Relaxed crystal structures

Mo3GaC2 (R-3m), relaxed in r2SCAN:
{"group": "R-3m", "cell": {"a": 3.023, "c": 28.139}, "sites": [["Mo", "3a", 0, 0, 0], ["Mo", "6c", 0, 0, 0.2457], ["Ga", "3b", 0, 0, 0.5], ["C", "6c", 0, 0, 0.38]]}

Mo3GaC2 (P-6m2), relaxed in r2SCAN:
{"group": "P-6m2", "cell": {"a": 2.901, "c": 9.971}, "sites": [["Mo", "1a", 0, 0, 0], ["Mo", "2g", 0, 0, 0.2809], ["C", "2h", "1/3", "2/3", 0.1434], ["Ga", "1f", "2/3", "1/3", 0.5]]}

Mo3GaC2 (P63/mmc), relaxed in r2SCAN:
{"group": "P6_3/mmc", "cell": {"a": 2.93, "c": 39.132}, "sites": [["C", "2a", 0, 0, 0], ["Mo", "4f", "1/3", "2/3", 0.0323], ["Ga", "4f", "2/3", "1/3", 0.0873], ["Mo", "4f", "1/3", "2/3", 0.1428], ["C", "4e", 0, 0, 0.1775], ["Mo", "4f", "1/3", "2/3", 0.214], ["C", "2b", 0, 0, 0.25]]}

Mo3GaC2 (Pmm2), relaxed in r2SCAN:
{"group": "Pmm2", "cell": {"a": 2.859, "b": 2.811, "c": 9.055}, "sites": [["Mo", "1a", 0, 0, 0], ["Mo", "1c", 0.5, 0, 0.2768], ["Mo", "1a", 0, 0, 0.5522], ["C", "1d", 0.5, 0.5, 0.0929], ["C", "1b", 0, 0.5, 0.3743], ["Ga", "1d", 0.5, 0.5, 0.7726]]}

Mo3GaC2 (P-6m2), no spin, relaxed in r2SCAN:
{"group": "P-6m2", "cell": {"a": 2.897, "c": 19.964}, "sites": [["Mo", "1a", 0, 0, 0], ["Mo", "2g", 0, 0, 0.1414], ["Mo", "2g", 0, 0, 0.2817], ["Mo", "1b", 0, 0, 0.5], ["C", "2h", "1/3", "2/3", 0.0711], ["C", "2h", "1/3", "2/3", 0.2135], ["Ga", "2i", "2/3", "1/3", 0.3926]]}

Mo3GaC2 (Pmc21), relaxed in r2SCAN:
{"group": "Pmc2_1", "cell": {"a": 19.86, "b": 5.919, "c": 5.109}, "sites": [["C", "2a", 0, 0.1316, 0], ["C", "2a", 0, 0.6213, 0.0074], ["Mo", "4c", 0.0705, 0.1339, 0.3346], ["Mo", "4c", 0.0711, 0.619, 0.3396], ["C", "4c", 0.1311, 0.1262, 0.6683], ["Mo", "4c", 0.1889, 0.1346, 0.0043], ["Mo", "4c", 0.1892, 0.6175, -0.0017], ["C", "4c", 0.2628, 0.1274, 0.3367], ["C", "4c", 0.2636, 0.6226, 0.3294], ["Mo", "4c", 0.3282, 0.1251, 0.0019], ["Mo", "4c", 0.3297, 0.6258, -0.0012], ["Ga", "4c", 0.4378, 0.1235, 0.6694], ["Ga", "4c", 0.4378, 0.6262, 0.6655]]}

Mo3Ga2C2 (P-6m2), no spin, relaxed in r2SCAN:
{"group": "P-6m2", "cell": {"a": 2.907, "c": 12.44}, "sites": [["Mo", "1a", 0, 0, 0], ["Mo", "2g", 0, 0, 0.2245], ["C", "2h", "1/3", "2/3", 0.1151], ["Ga", "2i", "2/3", "1/3", 0.4003]]}

Mo3GaC2 (P-6m2), relaxed in r2SCAN:
{"group": "P-6m2", "cell": {"a": 2.937, "c": 19.442}, "sites": [["Ga", "1c", "1/3", "2/3", 0], ["Mo", "2g", 0, 0, 0.1114], ["C", "2i", "2/3", "1/3", 0.1793], ["Mo", "2g", 0, 0, 0.2544], ["C", "2i", "2/3", "1/3", 0.3223], ["Mo", "2h", "1/3", "2/3", 0.3888], ["Ga", "1b", 0, 0, 0.5]]}

Mo3GaC2 (P63/mmc), relaxed in r2SCAN:
{"group": "P6_3/mmc", "cell": {"a": 2.972, "c": 37.993}, "sites": [["C", "2a", 0, 0, 0], ["Mo", "4f", "1/3", "2/3", 0.0323], ["Ga", "4f", "2/3", "1/3", 0.0887], ["Mo", "4f", "1/3", "2/3", 0.145], ["C", "4e", 0, 0, 0.1784], ["Mo", "4f", "2/3", "1/3", 0.2134], ["C", "2b", 0, 0, 0.25]]}

Mo3GaC2 (P63/mmc), no spin, relaxed in r2SCAN:
{"group": "P6_3/mmc", "cell": {"a": 2.889, "c": 40.36}, "sites": [["Mo", "2a", 0, 0, 0], ["Ga", "4f", "2/3", "1/3", 0.0547], ["Mo", "4f", "1/3", "2/3", 0.1106], ["C", "4e", 0, 0, 0.1444], ["Mo", "4f", "1/3", "2/3", 0.18], ["C", "4e", 0, 0, 0.2148], ["Mo", "2c", "1/3", "2/3", 0.25]]}

Mo3GaC2 (P-6m2), relaxed in r2SCAN:
{"group": "P-6m2", "cell": {"a": 2.973, "c": 123.834}, "sites": [["Mo", "1c", "1/3", "2/3", 0], ["Mo", "2h", "1/3", "2/3", 0.0226], ["Mo", "2h", "1/3", "2/3", 0.0452], ["Mo", "2h", "1/3", "2/3", 0.0677], ["Mo", "2h", "1/3", "2/3", 0.0903], ["Mo", "2h", "1/3", "2/3", 0.1129], ["Mo", "2h", "1/3", "2/3", 0.1355], ["Mo", "2i", "2/3", "1/3", 0.1563], ["Mo", "2i", "2/3", "1/3", 0.1909], ["Mo", "2h", "1/3", "2/3", 0.2106], ["Mo", "2h", "1/3", "2/3", 0.2453], ["Mo", "2i", "2/3", "1/3", 0.265], ["Mo", "2i", "2/3", "1/3", 0.2997], ["Mo", "2h", "1/3", "2/3", 0.3195], ["Mo", "2h", "1/3", "2/3", 0.3541], ["Mo", "2i", "2/3", "1/3", 0.3739], ["Mo", "2i", "2/3", "1/3", 0.4085], ["Mo", "2h", "1/3", "2/3", 0.4283], ["Mo", "2h", "1/3", "2/3", 0.4629], ["Mo", "2i", "2/3", "1/3", 0.4827], ["C", "2g", 0, 0, 0.0113], ["C", "2g", 0, 0, 0.0339], ["C", "2g", 0, 0, 0.0564], ["C", "2g", 0, 0, 0.079], ["C", "2g", 0, 0, 0.1016], ["C", "2g", 0, 0, 0.124], ["C", "2g", 0, 0, 0.1461], ["C", "2g", 0, 0, 0.2008], ["C", "2g", 0, 0, 0.2552], ["C", "2g", 0, 0, 0.3096], ["C", "2g", 0, 0, 0.364], ["C", "2g", 0, 0, 0.4184], ["C", "2g", 0, 0, 0.4728], ["Ga", "2h", "1/3", "2/3", 0.1736], ["Ga", "2i", "2/3", "1/3", 0.228], ["Ga", "2h", "1/3", "2/3", 0.2824], ["Ga", "2i", "2/3", "1/3", 0.3368], ["Ga", "2h", "1/3", "2/3", 0.3912], ["Ga", "2i", "2/3", "1/3", 0.4456], ["Ga", "1d", "1/3", "2/3", 0.5]]}

Mo3GaC2 (P63/mmc), no spin, relaxed in r2SCAN:
{"group": "P6_3/mmc", "cell": {"a": 2.898, "c": 39.925}, "sites": [["Mo", "2a", 0, 0, 0], ["Ga", "4f", "2/3", "1/3", 0.0537], ["Mo", "4e", 0, 0, 0.1091], ["C", "4f", "1/3", "2/3", 0.1432], ["Mo", "4e", 0, 0, 0.1793], ["C", "4f", "1/3", "2/3", 0.2145], ["Mo", "2b", 0, 0, 0.25]]}

Mo3GaC2 (P-6m2), relaxed in r2SCAN:
{"group": "P-6m2", "cell": {"a": 2.914, "c": 39.51}, "sites": [["Mo", "2g", 0, 0, 0.0347], ["Mo", "2g", 0, 0, 0.1438], ["Mo", "2g", 0, 0, 0.2131], ["Mo", "2g", 0, 0, 0.3223], ["Mo", "2g", 0, 0, 0.3931], ["Mo", "2g", 0, 0, 0.4644], ["Ga", "2h", "1/3", "2/3", 0.0892], ["Ga", "2h", "1/3", "2/3", 0.2676], ["C", "1c", "1/3", "2/3", 0], ["C", "1d", "1/3", "2/3", 0.5], ["C", "2h", "1/3", "2/3", 0.1784], ["C", "2h", "1/3", "2/3", 0.3563], ["C", "2h", "1/3", "2/3", 0.4283]]}
